Relaxed surfaces of Zn7Cu2Li4Al4Se16 (I-42m)

Miller indices refer to the conventional cell with roughly a = 11.5 Å, c = 11.3 Å. A slab's termination, or an adsorbate's site, needn't be the most stable one. Unless it was free, the lattice is the bulk crystal's, which may come from another functional.

A (110) slab (8 Al, 4 Cu, 8 Li, 32 Se and 14 Zn atoms), relaxed in r2SCAN with the first 33 atoms held:
66
Lattice="9.8119 0 0 -3.3939 9.2062 0 0 0 28.4173" pbc="T T F"
Se 2.484 0.089 11.182
Se -0.776 2.362 11.182
Cu 1.727 2.477 11.182
Se 5.687 4.51 11.182
Zn 3.209 4.603 11.182
Al 8.079 4.603 11.182
Cu 4.691 6.729 11.182
Se 2.265 6.896 11.182
Al 1.524 9.173 11.182
Zn 8.208 1.118 13.137
Zn -1.79 8.088 13.137
Se 5.752 1.061 13.155
Se -0.994 5.764 13.155
Se 5.564 7.981 13.169
Li 4.945 3.393 13.298
Se 2.442 3.503 13.268
Li 1.473 5.813 13.298
Se 2.449 0.062 15.119
Se -0.789 2.319 15.119
Zn 4.906 0 15.206
Al 1.616 2.318 15.177
Zn -1.697 4.603 15.206
Al 4.825 6.922 15.236
Se 5.658 4.666 15.294
Se 2.42 6.923 15.294
Li 8.076 1.21 17.115
Li -1.658 7.996 17.115
Se 5.651 8.106 17.145
Se 2.355 3.378 17.244
Se 5.608 1.161 17.258
Zn 4.813 3.485 17.276
Se -0.851 5.664 17.258
Zn 1.605 5.721 17.276
Se 5.727 4.8 6.748
Se 2.523 7.034 6.748
Se 2.383 0.034 7.196
Se -0.792 2.247 7.196
Zn 7.885 4.354 7.624
Al 4.662 6.688 7.633
Zn 1.358 8.904 7.624
Al 1.299 1.863 8.35
Li 5.06 3.545 8.903
Li 1.576 5.973 8.903
Se 2.582 3.703 8.979
Se 5.701 1.153 9.242
Zn 8.132 1.158 9.23
Se -0.89 5.748 9.242
Zn -1.726 8.03 9.23
Se 5.614 8.053 9.296
Se 8.923 2.312 19.156
Se 5.681 4.694 19.224
Se 2.439 6.954 19.224
Se -0.917 9.171 19.156
Al 8.126 4.567 19.288
Cu 4.949 7.1 19.272
Al 1.475 9.204 19.288
Cu 1.572 2.255 19.41
Zn 0.04 0.057 19.548
Zn 4.564 3.112 20.692
Zn 1.341 5.359 20.692
Li 7.922 1.142 21.239
Li -1.669 7.828 21.239
Se 5.473 1.01 21.3
Se -0.945 5.484 21.3
Se 2.351 3.372 21.387
Se 5.632 8.078 21.364

A (101) slab (8 Al, 4 Cu, 8 Li, 32 Se and 14 Zn atoms), relaxed in r2SCAN with the first 33 atoms held:
66
Lattice="9.8119 0 0 -3.209 9.2723 0 0 0 28.3058" pbc="T T F"
Al 4.685 0.132 11.143
Zn 9.627 0.132 11.143
Se 2.293 0.178 11.062
Li 1.551 2.57 11.143
Se 5.629 4.683 11.115
Al 8.034 4.734 11.143
Li 4.682 6.966 11.143
Se 8.86 2.488 11.224
Se 2.215 7.115 11.171
Cu -1.912 8.349 12.988
Se 5.424 1.268 13.13
Zn 4.721 3.625 13.141
Se -1.039 6.002 13.089
Se 5.474 8.266 13.133
Li 7.891 1.368 13.244
Se 2.264 3.67 13.238
Zn 1.419 5.977 13.198
Zn 4.628 0.098 15.139
Se 2.17 0.18 15.062
Se 5.567 4.879 15.08
Zn 8.024 4.867 15.139
Al 4.733 7.135 15.11
Al 1.431 2.5 15.168
Se 8.839 2.55 15.198
Se 2.3 7.075 15.216
Li 4.76 3.597 17.033
Se 5.567 8.305 17.039
Se 5.473 1.233 17.147
Zn 7.93 1.34 17.137
Se 2.257 3.569 17.144
Zn -1.788 8.261 17.08
Se -0.961 5.946 17.189
Cu 1.542 5.889 17.289
Se 2.332 0.257 6.789
Se 8.842 2.349 6.842
Se 5.507 4.677 7.02
Se 2.272 7.032 7.047
Zn 7.832 4.338 7.625
Zn 1.303 9.2 7.646
Al 1.176 2.041 7.789
Al 4.456 6.636 7.879
Li -1.615 8.25 8.878
Se 5.68 8.275 9.002
Cu 8.463 1.462 9.071
Zn 4.821 3.491 9.126
Se 2.351 3.651 9.056
Se 5.722 1.224 9.22
Se -0.989 5.845 9.158
Zn 1.457 5.947 9.154
Se 5.531 4.912 18.99
Se 2.217 0.124 19.083
Se 8.694 2.543 19.119
Al 4.62 0.144 19.152
Al 7.914 4.831 19.2
Se 2.29 7.205 19.182
Zn 2.937 4.833 19.267
Li 1.372 2.446 19.354
Li 4.812 7.315 19.389
Cu 4.641 3.296 20.486
Zn 7.68 1.019 20.69
Zn -2.115 7.948 20.697
Se 5.33 1.167 21.164
Se 2.403 3.715 21.242
Se -1.223 5.807 21.211
Li 1.261 5.985 21.218
Se 5.563 8.411 21.512

A (211) slab (12 Al, 6 Cu, 12 Li, 48 Se and 21 Zn atoms), relaxed in r2SCAN with the first 33 atoms held:
99
Lattice="9.8119 0 0 -0.1849 15.9839 0 0 0 27.098" pbc="T T F"
Li 4.945 14.025 11.735
Se 2.442 14.136 11.706
Se 2.45 2.134 11.8
Se 2.543 6.04 11.807
Zn 4.999 6.08 11.762
Zn 4.906 10.133 11.795
Se 2.449 10.231 11.839
Cu 4.876 1.989 11.884
Zn 8.206 4.148 12.888
Se 5.814 8.116 12.87
Al 8.219 8.145 12.92
Se 5.872 0.072 13.001
Zn 3.394 0.153 12.954
Al 8.264 0.153 12.954
Se 5.749 4.072 12.97
Se 5.752 12.082 13.033
Zn 8.208 12.141 13.02
Se 9.052 6.166 14.006
Cu 1.727 14.3 14.025
Se 9.002 2.149 14.075
Zn 1.697 6.156 14.113
Zn 1.604 10.21 14.146
Se 9.036 14.2 14.083
Li 1.658 2.264 14.173
Se 8.958 10.1 14.172
Li 4.867 8.163 15.152
Se 2.484 12.236 15.227
Se 2.627 0.253 15.31
Se 2.605 4.227 15.339
Al 5.01 4.197 15.289
Se 2.399 8.192 15.301
Al 4.918 12.131 15.289
Li 5.13 0.173 15.392
Se 8.862 10.377 6.829
Se 8.665 5.882 6.936
Zn 8.777 8.128 6.903
Se 8.946 2.103 7.016
Se 8.843 14.179 7.01
Li 1.225 5.998 7.324
Zn 1.183 14 7.644
Zn 1.295 2.041 7.668
Cu 1.128 9.891 7.656
Se 2.73 0.078 7.922
Se 2.495 8.044 8.032
Se 2.401 4.072 8.444
Se 2.232 11.98 8.429
Al 4.821 0.153 8.917
Al 4.58 8.101 8.901
Zn 4.529 12.129 8.883
Zn 4.691 4.139 8.971
Cu 8.589 6.389 9.228
Zn 8.478 2.186 9.295
Li 8.366 10.157 9.261
Se 5.761 14.13 9.306
Zn 8.385 14.185 9.291
Se 5.871 6.173 9.439
Se 5.72 10.117 9.442
Se 5.867 2.14 9.567
Li 1.64 0.13 10.439
Li 1.578 8.111 10.53
Se 9.043 4.225 10.586
Se 8.981 0.188 10.685
Al 1.607 4.129 10.736
Se 8.96 8.211 10.685
Se 8.956 12.192 10.687
Al 1.51 12.134 10.755
Zn 8.375 2.178 16.411
Li 8.472 6.015 16.366
Zn 8.327 14.091 16.371
Se 5.887 6.06 16.538
Cu 8.127 10.054 16.51
Se 5.821 2.379 16.63
Se 5.774 13.949 16.583
Se 5.622 10.274 16.663
Se 9.16 0.139 17.541
Al 1.784 0.177 17.612
Se 9.083 8.085 17.569
Al 1.713 8.226 17.648
Zn 1.857 12.109 17.644
Se 8.964 12.11 17.593
Zn 1.954 4.303 17.739
Se 9 4.041 17.808
Zn 6.677 8.299 17.948
Al 6.632 12.116 18.038
Al 6.64 4.255 18.065
Se 2.206 14.21 18.84
Se 2.292 2.153 18.857
Se 2.21 10.137 18.909
Se 2.299 6.322 18.953
Cu 4.616 6.258 19.405
Zn 4.608 2.117 19.504
Zn 4.535 14.279 19.487
Li 7.998 0.253 19.748
Li 4.562 10.094 19.713
Li 8.498 7.81 20.016
Se 5.653 4.203 20.148
Se 6.004 8.069 20.138
Se 5.751 12.292 20.148
Se 5.679 0.233 20.379

A (112) slab (12 Al, 6 Cu, 12 Li, 48 Se and 21 Zn atoms), relaxed in r2SCAN with the first 41 atoms held:
99
Lattice="9.8119 0 0 0 16.098 0 0 0 27.9504" pbc="T T F"
Cu 1.297 8.049 11.481
Se 8.683 8.049 11.647
Se 8.851 0 11.716
Se 8.839 3.937 11.674
Al 1.431 3.995 11.673
Al 1.431 12.103 11.673
Se 8.839 12.161 11.674
Cu 1.542 0 11.832
Li 4.76 2.116 12.748
Se 2.17 6.062 12.733
Se 2.17 10.036 12.733
Li 4.76 13.982 12.748
Zn 4.628 6.094 12.84
Zn 4.628 10.004 12.84
Se 2.257 2.086 12.858
Se 2.257 14.012 12.858
Se 5.502 0 13.865
Al 7.942 8.049 13.924
Zn 3.024 0 13.958
Al 7.894 0 13.958
Zn 7.93 4.025 13.958
Se 5.473 4.112 14.02
Se 5.509 8.049 14.047
Se 5.473 11.986 14.02
Zn 7.93 12.074 13.958
Se 8.776 6.076 15.018
Se 8.776 10.022 15.018
Se 8.633 1.973 15.118
Zn 1.421 6.094 15.076
Zn 1.421 10.004 15.076
Se 8.633 14.125 15.118
Li 1.288 2.116 15.168
Li 1.288 13.982 15.168
Cu 4.506 0 16.084
Se 2.08 0 16.251
Se 2.236 4.112 16.277
Al 4.64 4.054 16.276
Se 2.248 8.049 16.32
Se 2.236 11.986 16.277
Al 4.64 12.044 16.276
Cu 4.751 8.049 16.435
Se 5.575 3.83 6.963
Se 5.273 8.141 7.015
Al 7.72 4.064 7.689
Cu 7.495 8.235 7.671
Se 8.823 6.086 7.91
Li 1.582 9.96 7.948
Se 8.916 10.068 8.025
Se 8.76 14.298 8.021
Se 8.739 1.923 8.089
Li 1.503 5.96 8.082
Zn 1.08 14.061 8.713
Zn 1.161 2.061 8.796
Zn 4.802 4.17 9.169
Al 4.739 8.032 9.201
Se 2.305 7.962 9.288
Zn 9.648 8.278 9.315
Se 2.305 4.01 9.437
Se 2.203 12.056 9.384
Se 2.314 16.094 9.358
Zn 4.516 12.031 9.902
Al 4.575 0.026 9.959
Li 7.981 10.214 10.339
Se 5.659 14.1 10.319
Zn 8.262 14.125 10.301
Se 5.592 2.037 10.432
Li 7.98 6.006 10.422
Zn 8.069 1.918 10.47
Se 5.47 6.079 10.528
Se 5.491 9.997 10.551
Se 5.579 14.068 17.173
Se 5.346 2.005 17.316
Li 8.296 6.054 17.341
Se 5.673 5.921 17.364
Se 5.467 10.131 17.448
Li 7.925 10.406 17.398
Zn 7.841 2.112 17.473
Zn 8.225 14.126 17.564
Zn 3.549 14.63 18.066
Se 8.857 8.228 18.222
Zn 1.292 4.219 18.573
Al 1.333 8.319 18.623
Zn 1.224 11.996 18.614
Al 1.115 0.195 18.654
Se 8.578 0.164 18.701
Se 8.58 4.079 18.813
Zn 4.129 7.212 18.776
Se 8.702 12.233 18.829
Zn 4.254 2.533 19.391
Al 6.572 5.281 19.615
Se 2.079 6.263 19.709
Li 4.602 10.077 19.72
Se 2.03 14.38 19.741
Se 1.941 2.161 19.781
Cu 7.474 7.664 19.856
Se 2.134 10.098 19.905
Se 5.488 7.521 20.832
Se 5.432 3.773 21.01
Li 3.864 5.646 21.411
